Relaxed surfaces of In2Ti5N3 (R-3m)

Miller indices refer to the conventional cell with roughly a = 3.1 Å, c = 49.3 Å. A slab's termination, or an adsorbate's site, needn't be the most stable one. Unless it was free, the lattice is the bulk crystal's, which may come from another functional.

A (01-12) slab (8 In, 12 N and 20 Ti atoms), relaxed in r2SCAN with the first 18 atoms held:
40
Lattice="3.0602 0 0 0 16.5221 0 0 0 26.8711" pbc="T T F"
Ti 0 6.673 11.12
N 1.53 0.761 11.372
In 0 11.287 11.616
N 1.53 7.694 12.118
Ti 0 15.955 12.118
In 0 4.101 12.62
N 1.53 14.628 12.864
Ti 0 8.716 13.116
Ti 1.53 1.625 13.242
Ti 0 13.48 13.629
Ti 1.53 6.389 13.755
N 0 0.478 14.007
In 1.53 11.004 14.251
N 0 7.411 14.753
Ti 1.53 15.672 14.753
In 1.53 3.818 15.255
N 0 14.344 15.499
Ti 1.53 8.433 15.751
In 0 4.65 7.26
Ti 1.53 2.131 8.172
Ti 1.53 6.937 8.649
N 0 0.93 8.708
N 0 8.033 9.426
Ti 1.53 16.283 9.614
In 1.53 4.397 9.955
N 0 14.866 10.226
Ti 1.53 8.942 10.487
Ti 0 1.952 10.615
Ti 1.53 13.823 10.997
Ti 0 1.282 15.874
Ti 1.53 13.153 16.256
Ti 0 6.163 16.384
N 1.53 0.239 16.645
In 0 10.708 16.916
Ti 0 15.344 17.257
N 1.53 7.072 17.445
Ti 0 8.169 18.222
N 1.53 14.175 18.164
Ti 0 12.974 18.699
In 1.53 10.455 19.611

A (01-15) slab (16 In, 24 N and 40 Ti atoms), relaxed in r2SCAN:
80
Lattice="6.1205 0 0 1.5301 17.0109 0 0 0 25.0584" pbc="T T F"
In 3.073 4.401 7.287
In 6.107 4.401 7.287
N 1.53 8.221 7.631
Ti 1.53 1.899 7.844
Ti 4.59 1.91 7.857
N 3.06 0.655 8.203
N 6.12 0.657 8.202
Ti 3.017 8.919 8.566
Ti 6.164 8.919 8.566
Ti 1.53 6.603 8.69
Ti 4.59 6.552 8.851
Ti 3.059 16.391 8.917
Ti 6.121 16.393 8.916
N 1.53 14.916 9.244
N 4.59 14.922 9.253
In 4.59 11.211 9.626
In 1.53 11.19 9.7
Ti 3.061 13.745 9.783
Ti 6.119 13.746 9.784
N 3.052 7.387 9.925
N 6.129 7.387 9.925
In 1.53 3.892 9.978
In 4.59 3.873 10.007
Ti 3.058 1.39 10.242
Ti 6.122 1.391 10.241
N 1.53 0.072 10.824
N 4.59 0.073 10.822
Ti 4.59 8.281 11.029
Ti 1.53 8.265 11.054
Ti 1.531 15.662 11.331
Ti 4.59 15.659 11.333
Ti 3.056 5.935 11.408
Ti 6.125 5.935 11.408
N 3.06 14.201 11.733
N 6.121 14.203 11.733
Ti 1.53 12.913 12.305
Ti 4.591 12.908 12.303
In 3.067 10.401 12.379
In 6.114 10.401 12.379
N 1.53 6.776 12.535
N 4.59 6.794 12.524
In 3.054 3.169 12.68
In 6.127 3.169 12.68
Ti 1.53 0.662 12.756
Ti 4.59 0.657 12.753
N 1.53 16.378 13.325
N 4.591 16.38 13.325
Ti 3.065 7.635 13.65
Ti 6.116 7.635 13.65
Ti 3.061 14.922 13.725
Ti 6.12 14.919 13.727
Ti 1.53 5.289 14.029
Ti 4.59 5.305 14.004
N 1.53 13.497 14.237
N 4.59 13.498 14.235
Ti 3.062 12.18 14.817
Ti 6.119 12.179 14.817
N 3.068 6.183 15.133
N 6.112 6.183 15.133
In 1.53 9.697 15.051
In 4.59 9.678 15.081
Ti 1.531 16.835 15.274
Ti 4.589 16.836 15.275
In 1.531 2.359 15.432
In 4.59 2.38 15.358
N 3.06 15.659 15.805
N 6.121 15.665 15.815
Ti 1.529 14.188 16.143
Ti 4.591 14.189 16.141
Ti 1.53 7.018 16.207
Ti 4.59 6.967 16.368
Ti 3.104 4.651 16.493
Ti 6.077 4.651 16.492
N 3.06 12.915 16.856
N 6.121 12.913 16.856
Ti 1.53 11.66 17.202
Ti 4.59 11.671 17.215
N 4.59 5.349 17.427
In 3.047 9.169 17.771
In 6.134 9.169 17.771

A (10-11) slab (8 In, 12 N and 20 Ti atoms), relaxed in r2SCAN with the first 18 atoms held:
40
Lattice="3.0602 0 0 -1.5301 16.4511 0 0 0 27.4256" pbc="T T F"
N 1.53 8.439 11.572
N 1.53 1.476 11.946
Ti 0 14.392 12.136
Ti 0 9.607 12.394
In 0 4.973 12.643
Ti 0 0.285 12.895
In 1.53 12.047 13.147
Ti 1.53 7.413 13.396
Ti 1.53 2.628 13.654
N 0 15.545 13.844
N 0 8.581 14.218
N 0 1.618 14.593
Ti 1.53 14.534 14.783
Ti 1.53 9.75 15.04
In 1.53 5.115 15.289
Ti 1.53 0.427 15.541
In 0 12.19 15.794
Ti 0 7.555 16.043
In 0 4.62 7.265
Ti 1.53 7.094 8.268
Ti 1.53 2.289 8.572
N 0 8.294 8.859
N 0 1.196 9.3
Ti 1.53 9.377 9.75
In 1.53 4.818 9.966
In 0 11.888 10.337
Ti 1.53 0.179 10.39
Ti 0 7.25 10.771
Ti 0 2.522 11.009
N 1.53 15.384 11.25
Ti 0 2.727 16.285
N 1.53 15.679 16.455
N 1.53 8.632 16.916
N 1.53 1.814 17.215
Ti 0 9.844 17.504
Ti 0 14.597 17.457
Ti 0 0.526 18.008
In 1.53 12.147 18.649
N 0 15.994 19.115
Ti 1.53 14.907 19.749

A (01-18) slab (10 In, 15 N and 25 Ti atoms), relaxed in r2SCAN:
50
Lattice="3.0602 0 0 0 17.8831 0 0 0 26.9484" pbc="T T F"
Ti 0 0.747 7.571
In 0 15.749 7.728
Ti 1.53 13.22 8.116
N 0 11.935 8.301
N 1.53 1.584 8.539
Ti 1.53 10.569 8.832
In 0 5.303 8.916
N 0 9.064 8.977
Ti 1.53 7.826 9.352
Ti 1.53 17.686 9.743
Ti 0 2.224 9.768
Ti 0 12.356 10.426
In 1.53 14.901 10.451
N 1.53 10.993 10.818
N 0 0.542 11.011
Ti 0 9.524 11.142
In 1.53 4.161 11.411
N 1.53 8.039 11.37
Ti 0 6.684 11.719
Ti 0 16.72 12.238
Ti 1.53 1.225 12.252
Ti 1.53 11.302 12.839
In 0 13.829 12.977
N 0 9.96 13.212
Ti 1.53 8.457 13.474
N 1.53 17.398 13.474
N 0 6.953 13.736
In 0 3.085 13.971
Ti 1.53 5.612 14.11
Ti 0 0.194 14.71
Ti 1.53 15.689 14.696
Ti 0 10.23 15.229
In 1.53 12.753 15.537
N 1.53 8.875 15.578
Ti 0 7.389 15.806
N 0 16.372 15.938
N 1.53 5.921 16.13
In 1.53 2.012 16.498
Ti 0 4.558 16.523
Ti 0 14.69 17.18
Ti 1.53 17.11 17.205
Ti 1.53 9.087 17.597
N 0 7.849 17.972
In 0 11.611 18.032
Ti 1.53 6.345 18.116
N 1.53 15.33 18.41
N 0 4.979 18.647
Ti 1.53 3.694 18.832
In 0 1.165 19.22
Ti 0 16.167 19.377
